Relaxed crystal structures

AgCrTiS4 (I212121), relaxed in r2SCAN:
{"group": "I2_12_12_1", "cell": {"a": 7.219, "b": 7.323, "c": 10.185}, "sites": [["Ag", "4c", 0, 0.25, 0.1271], ["Cr", "4a", 0.4984, 0, 0.25], ["Ti", "4b", 0.25, 0.7659, 0], ["S", "8d", 0.003, 0.4763, 0.5114], ["S", "8d", 0.2201, 0.2516, 0.7377]]}

K2AgCrTe2 (Pccm), relaxed in r2SCAN:
{"group": "Pccm", "cell": {"a": 7.994, "b": 6.721, "c": 6.725}, "sites": [["Cr", "2e", 0, 0, 0.25], ["Ag", "2g", 0, 0.5, 0.25], ["K", "4q", 0.335, 0.7434, 0], ["Te", "4q", 0.2078, 0.241, 0]]}

K4CrAgAs2 (Pmma), relaxed in r2SCAN:
{"group": "Pmma", "cell": {"a": 5.872, "b": 10.074, "c": 8.116}, "sites": [["Cr", "2a", 0, 0, 0], ["Ag", "2d", 0, 0.5, 0.5], ["As", "2e", 0.25, 0, 0.2567], ["As", "2f", 0.25, 0.5, 0.7566], ["K", "4k", 0.25, 0.1718, 0.6348], ["K", "4k", 0.25, 0.3312, 0.1435]]}

K4CrAgAs2 (Imm2), relaxed in r2SCAN:
{"group": "Imm2", "cell": {"a": 11.773, "b": 10.079, "c": 8.095}, "sites": [["Cr", "4c", 0.1107, 0, 0], ["Ag", "4c", 0.3719, 0, 0.0153], ["As", "2a", 0, 0, 0.2716], ["As", "2b", 0, 0.5, 0.7679], ["As", "4c", 0.248, 0, 0.7583], ["K", "4d", 0, 0.1736, 0.6432], ["K", "4d", 0, 0.3317, 0.1575], ["K", "8e", 0.252, 0.1699, 0.3721]]}

Cs4CrAgAs2 (Imm2), relaxed in r2SCAN:
{"group": "Imm2", "cell": {"a": 12.602, "b": 11.256, "c": 8.42}, "sites": [["Cr", "4c", 0.1065, 0, 0], ["Ag", "4c", 0.3702, 0, 0.017], ["As", "2a", 0, 0, 0.2581], ["As", "2b", 0, 0.5, 0.7485], ["As", "4c", 0.2455, 0, 0.7795], ["Cs", "4d", 0, 0.172, 0.6435], ["Cs", "4d", 0, 0.3323, 0.167], ["Cs", "8e", 0.2539, 0.1689, 0.3683]]}

CsCrAs (P4/nmm), relaxed in r2SCAN:
{"group": "P4/nmm", "origin": 2, "cell": {"a": 4.44, "c": 11.93}, "sites": [["Cr", "2a", 0.75, 0.25, 0], ["As", "2c", 0.25, 0.25, 0.1065], ["Cs", "2c", 0.25, 0.25, 0.7251]]}

K2CrAs2 (Cmcm), relaxed in r2SCAN:
{"group": "Cmcm", "cell": {"a": 6.622, "b": 15.797, "c": 5.506}, "sites": [["Cr", "4a", 0, 0, 0], ["As", "8g", 0.1892, 0.1105, 0.25], ["K", "4c", 0, 0.4225, 0.25], ["K", "4c", 0, 0.7827, 0.25]]}

K4CrAgAs3 (P21/m), relaxed in r2SCAN:
{"group": "P2_1/m", "cell": {"a": 6.568, "b": 5.654, "c": 15.058, "beta": 92.22}, "sites": [["Cr", "2a", 0, 0, 0], ["Ag", "2d", 0.5, 0, 0.5], ["As", "2e", 0.1937, 0.25, 0.1163], ["As", "2e", 0.8127, 0.25, 0.1114], ["As", "2e", 0.3118, 0.25, 0.6111], ["K", "2e", 0.4938, 0.25, 0.9169], ["K", "2e", 0.99, 0.25, 0.7749], ["K", "2e", 0.5209, 0.25, 0.2888], ["K", "2e", 0.9826, 0.25, 0.4284]]}

K3Cr2AgAs4 (C2/m), relaxed in r2SCAN:
{"group": "C2/m", "cell": {"a": 24.92, "b": 5.517, "c": 8.622, "beta": 114.77}, "sites": [["Ag", "2a", 0, 0, 0], ["Ag", "2b", 0, 0.5, 0], ["Cr", "8j", 0.1088, 0.2478, -0.0016], ["As", "4i", 0.0319, 0, 0.7458], ["As", "4i", 0.1378, 0, 0.7953], ["As", "4i", 0.6058, 0, 0.246], ["As", "4i", 0.6969, 0, 0.1998], ["K", "4i", 0.2692, 0, 0.1516], ["K", "4i", 0.1711, 0, 0.438], ["K", "4i", 0.5684, 0, 0.5611]]}

K4CrAgAs3 (P21/m), relaxed in r2SCAN:
{"group": "P2_1/m", "cell": {"a": 8.406, "b": 5.676, "c": 12.097, "beta": 105.27}, "sites": [["Cr", "2a", 0, 0, 0], ["Ag", "2d", 0.5, 0, 0.5], ["As", "2e", 0.2614, 0.25, 0.0606], ["As", "2e", 0.0943, 0.25, 0.8551], ["As", "2e", 0.7518, 0.25, 0.5058], ["K", "2e", 0.6715, 0.25, 0.1132], ["K", "2e", 0.6559, 0.25, 0.7692], ["K", "2e", 0.1155, 0.25, 0.3095], ["K", "2e", 0.1635, 0.25, 0.603]]}

Cs4CrAgAs3 (P21/m), relaxed in r2SCAN:
{"group": "P2_1/m", "cell": {"a": 7.117, "b": 6.015, "c": 15.841, "beta": 90.92}, "sites": [["Cs", "2e", 0.0098, 0.25, 0.2251], ["Cs", "2e", 0.0148, 0.25, 0.5804], ["Cs", "2e", 0.4951, 0.25, 0.7134], ["Cs", "2e", 0.5056, 0.25, 0.0869], ["Cr", "2a", 0, 0, 0], ["Ag", "2d", 0.5, 0, 0.5], ["As", "2e", 0.1714, 0.25, 0.8956], ["As", "2e", 0.6711, 0.25, 0.3969], ["As", "2e", 0.8223, 0.25, 0.8953]]}
